Relaxed structures: amorphous Zn39Si30W20In11 oxide

A learned potential made each cell by melting and quenching, and DFT then relaxed it at 0 K.

A cell of the glass, with its volume free (In4O63Si11W7Zn14), relaxed in r2SCAN+rVV10:
99
Lattice="11.1076 0 0 0 11.1076 0 0 0 11.1076" pbc="T T T"
O 1.532 5.685 0.013
O 1.42 0.326 0.235
O 5.987 0.503 0.314
O 5.553 6.113 0.326
Zn 0.688 3.943 0.756
Zn 10.998 7.025 0.832
O 7.656 9.726 0.951
Si 9.256 9.5 1.154
O 1.535 8.501 1.269
O 8.47 2.254 1.582
O 10.522 5.16 1.601
Zn 0.603 10.383 1.563
Si 5.125 6.157 1.884
O 9.631 8.099 1.883
O 3.634 10.317 1.927
O 2.159 3.598 2.004
O 3.619 6.856 1.991
O 9.9 10.682 2.076
O 4.851 4.586 2.398
Si 2.255 7.591 2.472
O 6.281 6.802 2.734
Zn 5.408 10.593 2.811
O 5.986 1.273 2.911
O 1.046 6.6 2.884
W 7.595 2.036 3.104
Si 10.925 5.493 3.125
O 1.368 11.038 3.222
W 3.313 4.028 3.285
Si 2.763 10.259 3.327
O 2.59 8.633 3.683
Zn 9.829 8.245 3.829
O 7.438 3.595 3.944
O 0.273 4.177 3.935
O 9.795 6.279 3.958
In 10.572 0.327 4.148
O 8.552 0.958 4.141
O 5.652 9.251 4.147
O 2.829 5.382 4.282
O 3.552 2.712 4.441
In 6.708 7.428 4.573
O 3.643 10.707 4.617
O 10.458 9.604 4.952
O 11.096 1.897 5.263
Si 0.021 3.474 5.418
O 8.446 7.952 5.526
O 4.85 7.415 5.704
W 4.312 9.21 5.678
Zn 7.841 3.866 5.831
O 6.729 5.586 5.88
O 9.763 4.19 5.992
In 9.792 6.336 6.089
Zn 2.013 5.751 6.248
O 0.593 7.027 6.171
O 1.307 3.907 6.323
Zn 2.995 2.963 6.354
Zn 9.269 9.496 6.493
O 2.819 8.986 6.625
O 3.858 4.96 6.734
O 5.414 9.988 6.821
O 7.273 2.392 6.869
O 8.592 0.058 7.095
W 5.423 5.726 7.2
Zn 1.128 8.306 7.545
O 3.675 1.857 7.633
O 8.783 6.034 7.862
W 7.855 1.274 8.149
O 10.286 9.027 8.082
O 1.99 6.496 8.32
O 5.27 7.148 8.273
O 6.157 4.619 8.363
Zn 5.062 10.496 8.57
O 6.033 1.198 8.898
O 8.989 2.337 8.972
Si 3.208 1.556 9.113
O 10.86 0.283 9.347
O 1.704 2.07 9.409
Si 10.828 9.756 9.425
O 3.41 11.03 9.361
O 1.237 9.133 9.494
W 8.895 6.286 9.626
O 3.844 4.956 9.725
O 7.997 11.032 9.734
W 2.721 6.28 9.915
O 10.512 6.855 10.081
O 7.702 7.488 10.121
O 5.802 9.496 10.078
Zn 5.714 7.599 10.162
Si 0.59 1.301 10.302
O 4.138 2.206 10.325
Zn 5.771 4.577 10.31
Si 5.686 1.764 10.44
O 3.56 7.83 10.411
O 8.56 4.791 10.502
O 6.622 2.989 10.828
Si 6.938 10.429 10.771
Zn 8.828 2.895 10.893
O 10.07 9.442 10.851
In 2.754 9.766 10.894
O 10.859 2.464 11.07

A cell of the glass, with its volume free (In4O63Si11W7Zn14), relaxed in r2SCAN+rVV10:
99
Lattice="11.1927 0 0 0 11.1927 0 0 0 11.1927" pbc="T T T"
O 10.594 2.085 0.19
Si 0.22 7.789 0.215
O 9.819 8.132 0.226
O 6.355 1.753 0.299
In 8.757 6.172 0.318
W 6.351 11.025 0.29
O 2.882 4.622 0.479
O 8.063 10.731 0.516
O 4.01 7.685 0.721
Si 6.122 3.267 0.94
O 2.528 10.797 1.045
Si 3.24 3.14 1.109
O 10.654 10.956 1.179
Zn 1.363 5.439 1.514
Zn 2.629 8.998 1.494
Si 10.306 1.301 1.597
O 7.339 7.418 1.637
O 0.779 8.254 1.65
O 4.728 3.25 1.725
Zn 5.584 8.157 1.723
O 5.678 10.18 1.699
O 8.798 1.613 2.03
O 7.246 3.654 2.016
Zn 10.335 9.369 2.089
O 9.381 6.152 2.319
O 2.349 2.786 2.367
O 0.253 4.277 2.513
O 0.076 1.665 2.834
O 2.535 6.178 2.921
Si 8.036 2.642 3.035
Si 8.323 7.224 2.95
Si 0.967 2.968 3.186
O 9.177 8.594 3.32
O 5.004 7.369 3.562
O 2.531 8.855 3.573
Zn 9.974 4.877 3.673
O 6.901 1.678 3.771
O 8.912 3.406 4.078
W 3.247 7.325 4.054
O 8.909 0.015 4.339
O 7.666 6.737 4.312
O 1.236 3.18 4.737
W 7.319 0.344 5.015
Zn 9.1 9.225 5.083
O 6.962 9.681 5.13
O 5.186 0.353 5.166
O 10.546 5.834 5.267
In 6.27 7.707 5.397
Zn 2.384 4.378 5.534
O 2.811 6.418 5.624
O 4.204 8.692 5.673
O 4.142 3.877 6.285
W 4.297 10.444 6.261
O 7.735 1.057 6.572
O 2.716 11.151 6.58
O 9.721 3.478 6.77
W 10.69 4.955 6.821
O 9.455 9.614 6.8
O 5.466 6.541 6.918
O 1.254 4.64 7.14
O 7.663 7.689 7.162
Zn 9.349 1.755 7.502
O 10.918 0.561 7.552
In 3.579 6.802 7.618
O 5.282 10.4 7.706
O 0.689 9.306 7.801
Si 10.487 10.187 7.827
Zn 1.586 0.859 7.929
W 4.137 3.421 8.003
O 2.833 2.277 8.213
O 10.191 6.022 8.153
O 7.319 5.001 8.273
W 6.898 6.698 8.403
O 5.667 2.704 8.526
O 3.182 8.829 8.492
O 1.712 6.866 8.611
Si 1.623 8.484 8.808
O 3.776 4.969 8.933
O 8.855 2.285 9.334
O 5.264 7.146 9.35
Zn 7.281 3.427 9.445
O 0.029 3.636 9.427
Zn 0.679 5.384 9.351
Zn 4.8 9.369 9.396
O 9.94 10.185 9.377
O 1.843 0.172 9.782
O 7.887 7.217 9.887
O 6.563 9.72 10.124
Zn 8.515 9.194 10.232
Si 9.961 3.113 10.252
O 1.041 8.714 10.324
O 4.501 11.06 10.485
Zn 0.147 10.902 10.572
Si 3.001 0.397 10.941
O 8.961 4.27 10.858
In 4.403 5.88 10.885
O 6.043 4.414 10.957
O 3.168 2.014 11.155
O 0.414 6.204 11.166

A cell of the glass, with its volume free (In4O63Si11W7Zn14), relaxed in r2SCAN+rVV10:
99
Lattice="11.0693 0 0 0 11.0693 0 0 0 11.0693" pbc="T T T"
Zn 7.043 9.957 0.132
O 4.034 4.928 0.211
O 5.099 10.023 0.287
O 1.4 2.261 0.413
W 5.413 3.456 0.374
O 8.713 0.181 0.534
O 5.382 7.402 0.478
O 4.363 2.074 0.716
O 8.187 8.51 0.752
Si 2.659 5.459 0.872
W 4.021 8.472 0.959
W 9.336 7.226 1.12
O 8.427 5.788 1.519
O 2.954 6.906 1.517
O 10.101 2.287 1.571
Si 9.101 1.03 1.837
O 5.929 4.154 1.915
O 2.09 4.343 1.919
W 0.816 2.897 1.953
O 7.666 1.487 2.501
O 10.331 7.645 2.529
O 4.055 9.134 2.612
Zn 6.997 5.443 2.822
O 9.909 0.092 2.909
O 10.904 4.233 3.022
O 1.46 1.846 3.184
O 6.548 7.131 3.636
Zn 5.673 8.763 3.595
Si 6.986 1.045 3.896
O 6.373 10.628 3.966
Zn 0.157 7.832 4.206
Si 9.789 0.105 4.509
O 5.98 2.152 4.474
Si 0.263 4.785 4.463
O 1.597 9.018 4.516
O 7.5 4.66 4.61
O 1.262 6.085 4.65
O 4.738 4.602 4.66
O 8.367 0.957 4.861
O 9.527 9.652 4.984
O 3.003 0.148 5.162
Zn 2.91 4.76 5.23
O 10.013 5.394 5.182
Zn 6.044 6.115 5.156
O 1.165 3.731 5.332
O 10.796 0.925 5.44
Si 5.205 3.218 5.42
O 4.593 9.018 5.354
In 1.709 1.714 5.475
W 2.843 9.508 5.684
Si 8.611 4.781 5.753
Zn 6.012 10.279 5.896
O 3.735 2.653 5.975
O 10.624 7.843 6.133
O 2.756 7.442 6.417
O 7.448 8.853 6.469
O 9.126 3.471 6.551
O 8.036 5.93 6.795
O 5.31 6.703 6.771
W 9.215 8.938 6.789
In 8.716 1.422 6.904
O 5.957 3.535 6.852
In 0.911 6.517 6.932
O 6.696 0.67 7.004
O 3.134 5.118 7.265
Si 3.815 6.608 7.341
O 2.215 9.772 7.344
O 9.525 10.505 7.545
O 1.601 1.619 7.573
Zn 5.891 8.255 7.929
O 5.106 9.956 7.928
In 4.167 3.247 8.049
O 9.151 7.73 8.254
Si 5.934 0.214 8.397
Si 8.147 6.407 8.375
O 0.112 5.291 8.508
Zn 7.086 3.741 8.565
Zn 9.906 3.753 8.598
O 8.385 2.344 8.677
O 3.931 7.267 8.828
O 4.908 1.36 8.948
O 1.086 7.545 8.859
O 6.818 7.027 9.049
Zn 2.51 8.91 9.037
O 8.51 5.065 9.181
W 1.516 1.855 9.345
O 2.646 3.249 9.438
O 10.831 2.258 9.485
O 5.498 4.251 9.536
O 7.061 10.883 9.491
Si 0.536 6.315 9.741
O 2.269 0.319 9.932
Zn 5.195 6.217 9.996
Zn 8.188 1.321 10.205
Zn 4.094 0.464 10.667
O 10.35 6.823 10.705
O 1.52 5.601 10.782
O 2.703 8.988 10.924
O 6.943 2.674 10.972

A cell of the glass, with its volume free (In4O64Si10W8Zn14), relaxed in r2SCAN+rVV10:
100
Lattice="11.1537 0 0 0 11.1537 0 0 0 11.1537" pbc="T T T"
O 9.181 1.737 0.103
Zn 4.141 3.967 0.325
In 9.969 8.496 0.253
Zn 6.952 5.339 0.437
O 2.146 5.779 0.892
O 7.048 7.386 0.905
Si 3.47 6.692 1.045
O 0.658 9.375 1.092
O 10.948 3.693 1.18
W 9.391 2.887 1.437
O 4.727 5.693 1.395
O 8.798 9.656 1.468
O 8.068 4.042 1.583
O 9.63 6.779 1.725
O 2.845 10.858 1.969
O 3.437 3.286 2.103
O 3.286 8.021 2.058
In 1.55 4.302 2.222
W 1.984 9.326 2.264
Zn 7.661 8.368 2.54
O 9.461 1.755 2.858
O 0.864 7.51 2.912
Zn 8.964 10.911 2.854
Zn 4.562 4.649 3.094
In 3.417 1.532 3.249
O 1.155 2.127 3.239
W 10.441 6.769 3.293
O 5.645 1.328 3.552
O 0.116 5.043 3.587
O 7.182 10.185 3.557
O 2.937 5.585 3.704
O 9.699 8.379 3.848
O 6.281 4.589 3.885
O 6.929 7.266 4.027
O 1.542 9.75 3.99
O 8.874 5.463 4.149
Si 7.292 5.739 4.437
O 10.299 11.101 4.407
W 0.084 1.512 4.575
W 5.813 10.893 4.564
O 3.847 11.118 4.586
O 3.87 2.942 4.829
Zn 5.825 2.898 4.908
Zn 11.023 9.379 4.869
O 5.192 9.232 5.175
O 10.154 2.698 5.327
W 2.659 5.965 5.453
O 10.673 6.739 5.522
Zn 3.13 9.533 5.488
In 10.369 4.692 5.667
O 2.421 7.723 5.667
O 1.32 1.315 5.8
Zn 6.809 8.205 5.812
O 6.523 0.389 6.032
O 1.38 4.771 6.044
O 7.151 5.731 6.099
Zn 2.666 2.98 6.225
O 7.277 3.046 6.189
O 4.124 5.551 6.248
O 8.709 8.561 6.349
Si 10.006 7.702 6.632
O 0.051 8.867 6.799
Si 7.497 4.432 7.05
Zn 7.656 1.379 7.227
O 2.223 10.087 7.269
O 9.097 4.543 7.44
O 6.611 9.016 7.602
O 2.352 3.291 7.993
O 9.862 6.927 8.021
O 8.892 0.121 8.069
Zn 8.413 9.442 8.216
O 6.48 4.42 8.291
O 4.602 10.605 8.349
O 4.37 7.958 8.371
W 1.107 8.804 8.456
O 1.483 7.114 8.577
Si 5.397 9.214 8.6
Si 3.021 10.705 8.58
O 4.71 2.469 8.922
O 2.568 0.968 9.094
O 7.245 2.078 9.06
Si 3.106 2.497 9.165
O 0.11 4.416 9.224
Si 6.111 3.202 9.322
Zn 1.989 4.894 9.316
O 3.823 5.373 9.27
W 9.953 5.598 9.358
Si 4.489 6.78 9.507
O 10.901 9.223 9.498
Zn 8.764 1.027 9.649
O 2.384 9.588 9.604
O 6.126 6.694 9.822
O 8.367 8.342 9.934
O 5.954 9.251 10.15
O 8.537 4.996 10.218
O 2.66 3.219 10.533
O 10.677 6.692 10.541
Si 6.904 7.969 10.556
O 5.958 3.777 10.833
O 3.805 7.464 10.824

A cell of the glass, with its volume free (In4O63Si11W7Zn14), relaxed in r2SCAN+rVV10:
99
Lattice="10.9889 0 0 0 10.9889 0 0 0 10.9889" pbc="T T T"
In 8.174 7.414 0.395
O 1.414 10.114 0.451
O 3.924 6.246 0.712
O 7.88 1.293 0.84
O 7.246 9.22 0.805
O 4.425 9.949 0.8
O 0.81 7.416 1.075
O 8.22 4.213 1.184
O 2.836 1.37 1.389
Zn 4.61 1.978 1.358
O 6.574 6.5 1.42
O 5.237 3.776 1.529
W 5.133 5.542 1.787
Zn 10.906 6.173 2.194
Zn 2.856 10.658 2.196
O 9.167 7.013 2.346
O 5.853 0.819 2.425
Si 7.427 1.196 2.382
In 5.982 9.587 2.366
Si 8.294 3.987 2.751
O 8.094 10.89 3.128
O 7.962 2.46 3.215
O 9.84 4.28 3.185
O 1.212 5.129 3.181
O 4.536 5.942 3.43
O 4.158 9.643 3.36
O 0.802 2.41 3.534
O 7.17 4.827 3.615
Si 8.693 7.717 3.725
O 7.119 8.219 3.745
Si 0.311 3.932 3.844
O 1.762 10.805 3.839
Zn 2.686 6.178 4.026
O 9.644 9.025 3.979
O 2.08 8.01 4.091
Si 0.86 1.016 4.413
Si 9.087 10.496 4.351
O 10.284 0.551 4.53
O 5.142 3.082 4.548
W 3.07 9.277 4.928
O 8.989 6.73 5.005
W 6.286 4.339 5.256
O 0.163 4.14 5.434
Zn 6.124 7.876 5.351
Zn 4.405 1.694 5.515
O 3.041 5.434 5.744
O 4.301 8.253 5.672
O 8.172 10.413 5.696
O 3.758 10.984 5.686
O 6.182 6.028 5.841
O 1.329 1.485 5.921
O 7.65 3.537 6.006
O 1.897 9.48 6.406
Si 9.655 6.904 6.48
Zn 1.234 5.262 6.649
O 0.27 6.88 6.588
Zn 0.006 2.704 6.665
O 5.094 4.021 6.926
O 9.456 8.478 6.945
Si 8.16 9.488 7.037
Si 3.794 5.019 7.115
O 6.812 8.617 7.093
In 2.323 0.344 7.416
O 9.6 1.692 7.42
O 3.966 1.777 7.54
O 8.923 5.945 7.542
Zn 0.554 8.703 7.504
Zn 8.219 2.995 7.734
O 2.544 4.269 7.872
O 4.242 6.298 8.02
O 0.022 4.115 8.155
O 0.289 10.721 8.203
Zn 5.917 7.263 8.256
O 8.596 10.397 8.295
Si 9.859 0.467 8.466
O 6.681 2.15 8.514
W 4.993 2.521 8.879
Si 8.608 5.742 9.15
O 3.207 10.512 9.178
O 1.865 2.063 9.286
O 8.414 4.119 9.27
O 1.084 8.141 9.29
W 1.153 3.754 9.517
O 7.254 6.609 9.472
O 6.313 10.523 9.542
O 4.776 4.108 9.633
O 4.793 8.194 9.649
Zn 3.718 5.909 9.828
O 9.569 0.984 9.97
W 4.732 9.919 10.021
O 4.683 1.458 10.303
O 1.996 5.111 10.274
O 9.624 6.328 10.275
Zn 2.241 0.816 10.684
Zn 8.087 10.629 10.669
In 8.957 2.833 10.846
O 10.985 3.394 10.841
O 9.728 9.117 10.818
W 0.48 8.679 10.871

A cell of the glass, with its volume free (In4O63Si11W7Zn14), relaxed in r2SCAN+rVV10:
99
Lattice="10.794 0 0 0 10.794 0 0 0 10.794" pbc="T T T"
O 1.157 10.517 0.022
O 6.233 4.076 0.104
O 9.754 1.222 0.207
O 4.097 0.896 0.576
O 6.596 7.343 0.724
O 3.265 3.841 0.824
Si 0.404 0.826 0.874
O 1.207 2.252 0.901
W 6.961 9.133 0.905
In 7.631 5.477 1.082
O 8.558 3.439 1.192
O 1.655 7.73 1.625
O 8.124 10.233 1.696
Si 2.182 3.153 1.806
O 5.447 9.665 1.919
In 3.805 8.054 1.988
Zn 0.821 6.096 2.162
O 9.519 6.052 2.204
W 4.352 0.624 2.334
O 0.194 0.332 2.417
O 4.445 6.176 2.355
O 5.892 1.498 2.499
Zn 7.289 2.779 2.502
O 3.027 10.007 2.484
O 1.391 4.306 2.641
O 6.716 4.671 2.728
Zn 1.069 9.4 2.689
O 3.029 2.103 2.774
O 7.618 7.938 2.801
Zn 9.241 0.029 3.199
Si 5.417 5.421 3.361
O 10.048 8.772 3.361
W 9.087 7.276 3.529
O 8.539 1.917 3.77
O 4.689 4.264 4.208
O 0.358 6.538 4.206
O 4.342 8.339 4.22
O 4.245 0.543 4.4
O 6.109 6.519 4.392
Zn 0.978 4.666 4.64
O 1.569 8.946 4.584
Zn 3.198 9.821 4.704
Zn 2.935 2.049 4.806
Si 5.776 8.068 4.861
O 6.732 9.39 4.851
O 10.208 3.632 5.136
O 8.552 6.785 5.165
O 9.116 10.476 5.171
Si 1.069 7.585 5.287
W 8.7 2.75 5.416
O 2.481 3.92 5.472
O 7.499 4.048 5.567
Si 4.101 4.086 5.729
Si 7.596 10.454 5.73
O 6.95 1.136 5.79
O 1.685 0.972 5.904
O 2.211 6.682 5.977
O 4.38 2.605 6.272
Zn 5.101 0.896 6.445
In 6.989 5.893 6.523
O 5.762 7.716 6.461
O 0.096 8.005 6.529
O 4.778 5.245 6.62
Zn 9.956 9.606 6.693
Zn 3.936 6.968 6.804
O 9.071 2.017 7.022
O 7.828 10.024 7.345
W 1.24 1.249 7.602
O 4.81 10.157 7.571
O 8.248 7.231 7.845
O 0.8 3.013 7.856
Zn 1.185 6.899 7.874
O 0.014 0.024 7.968
Zn 6.3 8.886 8.049
Zn 7.755 1.06 8.198
O 6.903 4.514 8.179
O 10.578 5.543 8.164
O 2.939 7.516 8.388
O 2.638 0.926 8.607
O 5.734 1.666 8.708
Si 0.38 4.241 8.888
O 5.507 7.451 9.02
O 4.251 3.895 9.167
W 6.071 3.418 9.27
W 9.263 7.238 9.325
In 4.406 0.004 9.501
O 0.23 7.804 9.461
O 1.765 4.694 9.608
Si 4.035 7.472 9.593
O 7.853 2.377 9.656
O 10.195 3.575 9.943
Si 3.255 4.638 10.23
O 8.841 5.802 10.247
O 6.36 9.991 10.212
O 8.552 8.513 10.346
O 3.717 6.155 10.504
O 3.633 8.757 10.57
Si 9.098 2.663 10.686
Zn 1.5 8.704 10.656
